Relaxed structures from a DFT study of OH adsorbed on Si-terminated PtSi(011) (axes b < a < c)

They can include metastable forms and reference structures, such as a clean host or a free molecule. Learned potentials proposed many of the starting structures, and made any amorphous part.

A slab (HOPt48Si48), relaxed in rev-vdW-DF2 with the first 48 atoms held:
98
Lattice="13.2958 0 0 -5.9615 11.8844 0 0 0 22.5" pbc="T T F"
Si 6.135 1.099 6
Si 12.101 1.52 6
Si 1.321 4.07 6
Si 7.286 4.491 6
Si -3.494 7.041 6
Si 2.472 7.462 6
Si 4.988 10.012 6
Si -2.342 10.433 6
Pt 3.877 0.831 6.859
Pt 8.06 2.352 6.859
Pt -0.938 3.802 6.859
Pt 3.245 5.323 6.859
Pt 7.544 6.773 6.859
Pt -1.569 8.294 6.859
Pt 2.729 9.744 6.859
Pt 6.912 11.265 6.859
Pt 10.164 0.376 7.21
Pt 1.167 1.826 7.21
Pt 5.35 3.347 7.21
Pt 9.648 4.797 7.21
Pt 0.535 6.318 7.21
Pt 4.834 7.768 7.21
Pt -4.279 9.289 7.21
Pt 0.019 10.739 7.21
Si 7.906 0.108 8.069
Si 10.422 2.658 8.069
Si 3.091 3.079 8.069
Si 5.607 5.629 8.069
Si -1.723 6.051 8.069
Si 0.793 8.601 8.069
Si 6.758 9.022 8.069
Si -4.021 11.572 8.069
Si 4.608 0.151 9.099
Si 7.124 2.701 9.099
Si -0.206 3.122 9.099
Si 2.31 5.672 9.099
Si 8.275 6.093 9.099
Si -2.505 8.643 9.099
Si 3.461 9.065 9.099
Si 5.977 11.615 9.099
Pt 0.567 0.984 9.958
Pt 4.866 2.433 9.958
Pt 9.049 3.955 9.958
Pt 0.051 5.405 9.958
Pt 4.234 6.926 9.958
Pt 8.533 8.376 9.958
Pt -0.58 9.897 9.958
Pt 3.719 11.347 9.958
Pt 6.945 0.477 10.271
Pt 11.177 1.968 10.263
Pt 2.14 3.442 10.267
Pt 6.361 4.94 10.265
Pt -2.676 6.414 10.265
Pt 1.547 7.909 10.264
Pt 5.807 9.383 10.263
Pt -3.266 10.882 10.265
Si 2.848 1.297 11.122
Si 8.94 1.653 11.11
Si -1.969 4.273 11.12
Si 4.132 4.607 11.119
Si 6.512 7.242 11.121
Si -0.687 7.583 11.121
Si 1.691 10.213 11.094
Si 7.798 10.551 11.123
Si -0.434 1.222 12.289
Si 5.551 1.629 12.289
Si 8.055 4.204 12.284
Si 0.724 4.604 12.287
Si 3.242 7.153 12.282
Si 9.202 7.59 12.29
Si -1.571 10.129 12.293
Si 4.405 10.545 12.284
Pt 10.52 0.97 13.046
Pt 1.555 2.419 13.045
Pt 5.733 3.939 13.044
Pt 0.917 6.912 13.034
Pt -3.9 9.898 13.046
Pt 10.032 5.407 13.051
Pt 5.209 8.367 13.057
Pt 0.412 11.323 13.09
Pt 3.599 0.422 13.199
Pt 7.85 1.916 13.211
Pt -1.238 3.389 13.195
Pt 3.029 4.862 13.2
Pt 7.242 6.369 13.198
Pt -1.789 7.835 13.206
Pt 2.427 9.342 13.175
Pt 6.695 10.814 13.208
Si 9.777 3.154 14.147
Si 0.148 9.065 14.145
Si 2.667 11.641 14.112
Si 1.31 0.172 14.154
Si 3.828 2.711 14.168
Si -0.992 5.683 14.166
Si 4.967 6.097 14.163
Si 7.485 8.658 14.17
O 2.951 11.531 15.733
H 2.684 10.706 16.173

A slab (HOPt48Si48), relaxed in rev-vdW-DF2 with the first 48 atoms held:
98
Lattice="13.2958 0 0 -5.9615 11.8844 0 0 0 22.5" pbc="T T F"
Si 6.135 1.099 6
Si 12.101 1.52 6
Si 1.321 4.07 6
Si 7.286 4.491 6
Si -3.494 7.041 6
Si 2.472 7.462 6
Si 4.988 10.012 6
Si -2.342 10.433 6
Pt 3.877 0.831 6.859
Pt 8.06 2.352 6.859
Pt -0.938 3.802 6.859
Pt 3.245 5.323 6.859
Pt 7.544 6.773 6.859
Pt -1.569 8.294 6.859
Pt 2.729 9.744 6.859
Pt 6.912 11.265 6.859
Pt 10.164 0.376 7.21
Pt 1.167 1.826 7.21
Pt 5.35 3.347 7.21
Pt 9.648 4.797 7.21
Pt 0.535 6.318 7.21
Pt 4.834 7.768 7.21
Pt -4.279 9.289 7.21
Pt 0.019 10.739 7.21
Si 7.906 0.108 8.069
Si 10.422 2.658 8.069
Si 3.091 3.079 8.069
Si 5.607 5.629 8.069
Si -1.723 6.051 8.069
Si 0.793 8.601 8.069
Si 6.758 9.022 8.069
Si -4.021 11.572 8.069
Si 4.608 0.151 9.099
Si 7.124 2.701 9.099
Si -0.206 3.122 9.099
Si 2.31 5.672 9.099
Si 8.275 6.093 9.099
Si -2.505 8.643 9.099
Si 3.461 9.065 9.099
Si 5.977 11.615 9.099
Pt 0.567 0.984 9.958
Pt 4.866 2.433 9.958
Pt 9.049 3.955 9.958
Pt 0.051 5.405 9.958
Pt 4.234 6.926 9.958
Pt 8.533 8.376 9.958
Pt -0.58 9.897 9.958
Pt 3.719 11.347 9.958
Pt 6.944 0.476 10.274
Pt 11.178 1.967 10.267
Pt 2.14 3.442 10.267
Pt 6.361 4.94 10.265
Pt -2.675 6.415 10.265
Pt 1.545 7.906 10.26
Pt 5.808 9.384 10.262
Pt -3.266 10.883 10.264
Si 2.848 1.298 11.122
Si 8.94 1.653 11.107
Si -1.968 4.273 11.12
Si 4.131 4.607 11.12
Si 6.513 7.242 11.119
Si -0.686 7.583 11.122
Si 1.691 10.211 11.09
Si 7.799 10.552 11.124
Si -0.433 1.223 12.288
Si 5.552 1.63 12.29
Si 8.055 4.209 12.281
Si 0.725 4.604 12.288
Si 3.241 7.155 12.281
Si 9.202 7.593 12.29
Si -1.569 10.133 12.295
Si 4.404 10.546 12.283
Pt 1.557 2.42 13.044
Pt 5.732 3.943 13.043
Pt 10.033 5.409 13.05
Pt 0.915 6.912 13.034
Pt -3.9 9.901 13.046
Pt 10.521 0.968 13.055
Pt 5.213 8.368 13.052
Pt 0.417 11.325 13.108
Pt 3.602 0.425 13.201
Pt 7.848 1.923 13.202
Pt -1.238 3.387 13.195
Pt 3.029 4.864 13.201
Pt 7.244 6.371 13.198
Pt -1.79 7.837 13.206
Pt 2.426 9.342 13.162
Pt 6.694 10.817 13.21
Si 9.775 3.161 14.149
Si 0.15 9.066 14.141
Si 2.665 11.647 14.11
Si 1.312 0.174 14.157
Si 3.83 2.714 14.168
Si -0.994 5.682 14.167
Si 4.967 6.102 14.16
Si 7.485 8.661 14.171
O 2.877 11.416 15.731
H 3.67 11.813 16.129
